Relaxed structures: Zn0.8125Cd0.1875Se0.75Te0.25/Zn0.875Cd0.125S0.1875Se0.0625Te0.75 on MgSe(001)

Each layer is strained to the substrate's lattice, and an alloy is one quasirandom cell.

Bulk Zn0.8125Cd0.1875Se0.75Te0.25, strained in its (001) plane (3 Cd, 12 Se, 4 Te and 13 Zn atoms), relaxed in r2SCAN+rVV10:
32
Lattice="8.3919 0 0 0 8.3919 0 0 0 11.4485" pbc="T T T"
Zn 0 4.186 0.539
Cd 4.189 4.2 0.511
Zn 8.384 0.007 0.719
Cd 4.201 8.388 0.756
Se 1.972 0.017 2.222
Se 6.419 0.022 2.208
Te 1.993 4.182 2.192
Te 6.393 4.185 2.18
Zn 1.953 6.378 3.622
Zn 6.436 6.392 3.584
Zn 2.037 2.02 3.688
Zn 6.346 2.013 3.658
Se 4.212 2.146 4.941
Te 4.213 6.262 4.961
Se 8.37 2.055 5.089
Se 8.371 6.336 5.097
Zn 4.302 4.106 6.436
Zn 8.306 4.19 6.384
Zn 8.382 0.006 6.483
Cd 4.201 0.1 6.601
Te 2.081 4.177 7.865
Se 6.329 4.172 7.876
Se 1.947 0.012 7.958
Se 6.444 0.004 7.969
Zn 6.364 6.281 9.248
Zn 2.018 2.017 9.349
Zn 6.372 2.094 9.268
Zn 2.033 6.372 9.316
Se 4.213 2.022 10.498
Se 4.214 6.369 10.489
Se 8.372 2.059 10.738
Se 8.378 6.325 10.73

Bulk Zn0.875Cd0.125S0.1875Se0.0625Te0.75, strained in its (001) plane (2 Cd, 3 S, 1 Se, 12 Te and 14 Zn atoms), relaxed in r2SCAN+rVV10:
32
Lattice="8.3919 0 0 0 8.3919 0 0 0 12.0462" pbc="T T T"
Zn 4.204 4.172 0.709
Zn 8.381 4.199 0.668
Zn 0.133 0.042 0.854
Zn 4.032 0.053 0.886
S 2.071 0.152 2.186
Te 2.074 4.063 2.226
Te 6.289 0.023 2.257
Te 6.317 4.154 2.311
Cd 2.134 6.458 3.618
Zn 1.964 1.909 3.77
Zn 6.273 6.326 3.78
Zn 6.442 2.022 3.922
S 0.049 1.867 5.199
Te 4.163 2.026 5.293
Te 8.352 6.43 5.313
Te 4.246 6.358 5.407
Cd 0.012 3.982 6.598
Zn 4.191 4.159 6.778
Zn 0.061 0.131 6.871
Zn 4.138 0.042 7.013
S 2.071 0.04 8.245
Se 6.325 0.042 8.252
Te 2.144 4.195 8.343
Te 6.252 4.179 8.36
Zn 2.112 1.931 9.666
Zn 6.297 6.449 9.736
Zn 2.087 6.498 9.651
Zn 6.285 1.963 9.761
Te 0.025 2.047 11.24
Te 4.173 2.032 11.262
Te 0.03 6.381 11.272
Te 4.158 6.378 11.294

A superlattice of the two layers (8 Cd, 5 S, 18 Se, 25 Te and 40 Zn atoms), relaxed in r2SCAN:
96
Lattice="8.3919 0 0 0 8.3919 0 0 0 35.252" pbc="T T T"
Zn 0.01 3.957 0.498
Zn 8.391 0.195 0.728
Cd 4.159 4.155 0.7
Cd 4.194 0.055 0.965
Te 6.445 4.122 2.232
Se 1.923 0.065 2.318
Se 6.47 0.079 2.295
Te 1.918 4.14 2.273
Zn 1.905 6.377 3.647
Zn 6.482 6.38 3.587
Zn 2.034 2.028 3.811
Zn 6.352 2.02 3.793
Te 4.215 6.248 4.936
Se 4.209 2.141 5.042
Se 8.374 2.056 5.205
Se 8.364 6.331 5.164
Zn 4.297 4.132 6.485
Zn 8.307 4.196 6.468
Cd 4.193 0.044 6.643
Zn 8.383 8.386 6.555
Te 2.085 4.189 7.928
Se 6.318 4.18 7.929
Se 1.95 0 8.027
Se 6.434 8.387 8.02
Zn 6.368 2.091 9.309
Zn 6.361 6.279 9.297
Zn 2.018 2.021 9.4
Zn 2.025 6.366 9.394
Se 4.218 2.022 10.545
Se 4.219 6.363 10.537
Se 8.361 2.071 10.791
Se 8.361 6.314 10.788
Cd 4.223 4.198 12
Zn 8.366 4.189 12.076
Zn 8.371 0.003 12.198
Cd 4.218 8.381 12.238
Se 1.976 0.005 13.663
Se 6.417 0 13.704
Te 2.016 4.191 13.661
Te 6.374 4.205 13.74
Zn 2.048 2.01 15.104
Zn 6.331 1.983 15.145
Zn 1.988 6.383 15.08
Zn 6.409 6.422 15.162
Se 4.179 2.039 16.412
Se 0.005 2.056 16.499
Te 4.168 6.338 16.548
Se 0.035 6.355 16.572
Zn 8.38 4.182 17.793
Zn 0.118 0.049 17.935
Zn 4.227 4.031 17.855
Zn 4.035 0.159 17.984
S 2.062 0.179 19.265
Te 2.077 4.031 19.329
Te 6.292 0.046 19.351
Te 6.331 4.128 19.436
Cd 2.146 6.461 20.661
Zn 1.952 1.904 20.881
Zn 6.267 6.331 20.854
Zn 6.474 2.013 21.04
S 0.06 1.873 22.323
Te 4.169 2.023 22.369
Te 8.361 6.433 22.369
Te 4.24 6.354 22.47
Cd 0.015 4.008 23.698
Zn 4.19 4.159 23.843
Zn 0.066 0.114 23.953
Zn 4.136 0.037 24.07
S 2.083 0.031 25.314
Se 6.314 0.036 25.314
Te 2.161 4.19 25.425
Te 6.238 4.188 25.436
Zn 2.123 1.916 26.74
Zn 2.107 6.496 26.72
Zn 6.268 1.96 26.814
Zn 6.277 6.46 26.811
Te 0.02 2.041 28.274
Te 0.031 6.391 28.307
Te 4.175 2.022 28.353
Te 4.157 6.394 28.387
Zn 8.386 4.201 29.719
Zn 4.203 4.18 29.824
Zn 0.138 0.046 29.936
Zn 4.038 0.056 30.054
S 2.033 0.162 31.312
Te 2.047 4.084 31.304
Te 6.344 0.024 31.387
Te 6.347 4.168 31.375
Cd 2.036 6.456 32.738
Zn 1.902 1.956 32.868
Zn 6.377 6.303 32.887
Zn 6.486 2.071 33.001
Te 4.156 2.012 34.238
S 0.031 2.015 34.395
Te 4.261 6.379 34.365
Te 8.352 6.333 34.569
